Relaxed point defects in Te10Sr12BiCa4As3 (R3m)

Each is one defect in a periodic cell, named by the atoms that it adds and removes. Nearby atoms may have rearranged, and its site needn't be the most stable one. Unless it was free, the lattice is the bulk crystal's, which may come from another functional.

One Te vacancy (As12Bi4Ca16Sr48Te39), relaxed in r2SCAN+rVV10:
119
Lattice="9.5488 0 0 -4.7744 8.2695 0 19.0976 -11.026 53.8576" pbc="T T T"
Sr 0 2.757 1.902
Sr 4.774 2.757 1.901
Sr -2.387 6.891 1.902
Sr 2.387 6.891 1.902
Te 2.387 1.378 3.796
Te 7.162 1.378 3.796
Te 0 5.513 3.796
Te 4.774 5.513 3.796
Sr 4.774 0 5.711
Sr 9.549 0 5.71
Sr 2.388 4.135 5.711
Sr 7.161 4.135 5.711
Te 7.162 -1.378 7.607
Te 11.936 -1.378 7.607
Te 4.774 2.757 7.607
Te 9.549 2.756 7.607
Sr 2.386 1.378 9.516
Sr 7.163 1.378 9.516
Sr 0 5.513 9.515
Sr 4.774 5.514 9.516
Bi 4.774 0.002 11.551
Bi 9.549 0 11.558
Bi 2.389 4.134 11.551
Bi 7.16 4.134 11.551
Ca 7.157 -1.381 12.742
Ca 11.941 -1.381 12.742
Ca 4.774 2.757 12.743
Ca 9.549 2.762 12.742
Ca 4.774 0.009 14.99
Ca 9.549 0 14.985
Ca 2.395 4.13 14.99
Ca 7.154 4.13 14.99
As 7.16 -1.379 15.834
As 11.938 -1.379 15.834
As 9.549 2.758 15.834
As 4.774 2.757 15.856
Sr 14.323 -2.757 17.688
Sr 9.549 -2.705 17.718
Sr 7.206 1.353 17.718
Sr 11.892 1.353 17.718
Te 4.774 0.001 19.567
Te 2.388 4.134 19.567
Te 7.161 4.134 19.567
Sr 7.186 -1.364 21.44
Sr 11.912 -1.364 21.44
Sr 9.549 2.729 21.44
Sr 4.774 2.757 21.464
Te 14.323 -2.757 23.317
Te 9.549 -2.748 23.348
Te 7.169 1.374 23.348
Te 11.929 1.374 23.348
Sr 11.943 -4.131 25.252
Sr 16.703 -4.131 25.252
Sr 9.549 0 25.266
Sr 14.323 -0.008 25.252
Te 19.098 -5.513 27.145
Te 14.323 -5.51 27.155
Te 11.938 -1.38 27.155
Te 16.708 -1.38 27.155
Sr 9.549 -2.759 29.064
Sr 14.323 -2.757 29.069
Sr 7.16 1.379 29.064
Sr 11.938 1.379 29.064
Te 11.935 -4.135 30.963
Te 16.711 -4.135 30.963
Te 9.549 0 30.96
Te 14.323 0.001 30.963
Sr 14.323 -5.514 32.874
Sr 19.098 -5.513 32.875
Sr 11.935 -1.378 32.874
Sr 16.711 -1.378 32.874
Te 16.71 -6.891 34.77
Te 21.485 -6.891 34.77
Te 14.323 -2.757 34.769
Te 19.098 -2.756 34.77
Sr 11.936 -4.135 36.669
Sr 16.71 -4.135 36.669
Sr 9.549 0 36.669
Sr 14.323 0 36.669
As 14.323 -5.513 38.535
As 19.098 -5.513 38.535
As 11.936 -1.378 38.535
As 16.71 -1.378 38.535
Ca 16.71 -6.891 39.398
Ca 21.485 -6.891 39.398
Ca 14.323 -2.757 39.399
Ca 19.098 -2.757 39.398
Ca 14.323 -5.513 41.619
Ca 19.098 -5.513 41.619
Ca 11.936 -1.378 41.619
Ca 16.71 -1.378 41.619
As 16.71 -6.891 42.467
As 21.485 -6.891 42.467
As 14.323 -2.757 42.467
As 19.098 -2.757 42.467
Sr 19.098 -8.269 44.349
Sr 23.872 -8.27 44.349
Sr 16.71 -4.135 44.349
Sr 21.485 -4.135 44.349
Te 14.323 -5.513 46.23
Te 19.098 -5.513 46.23
Te 11.936 -1.378 46.23
Te 16.71 -1.378 46.23
Sr 16.71 -6.891 48.142
Sr 21.485 -6.891 48.142
Sr 14.323 -2.757 48.142
Sr 19.098 -2.756 48.142
Te 19.098 -8.27 50.036
Te 23.872 -8.27 50.036
Te 16.71 -4.135 50.036
Te 21.485 -4.135 50.036
Sr 21.485 -9.648 51.95
Sr 26.259 -9.648 51.95
Sr 19.098 -5.513 51.95
Sr 23.872 -5.513 51.95
Te 16.71 -6.891 53.844
Te 21.485 -6.891 53.844
Te 14.323 -2.757 53.844
Te 19.098 -2.757 53.844
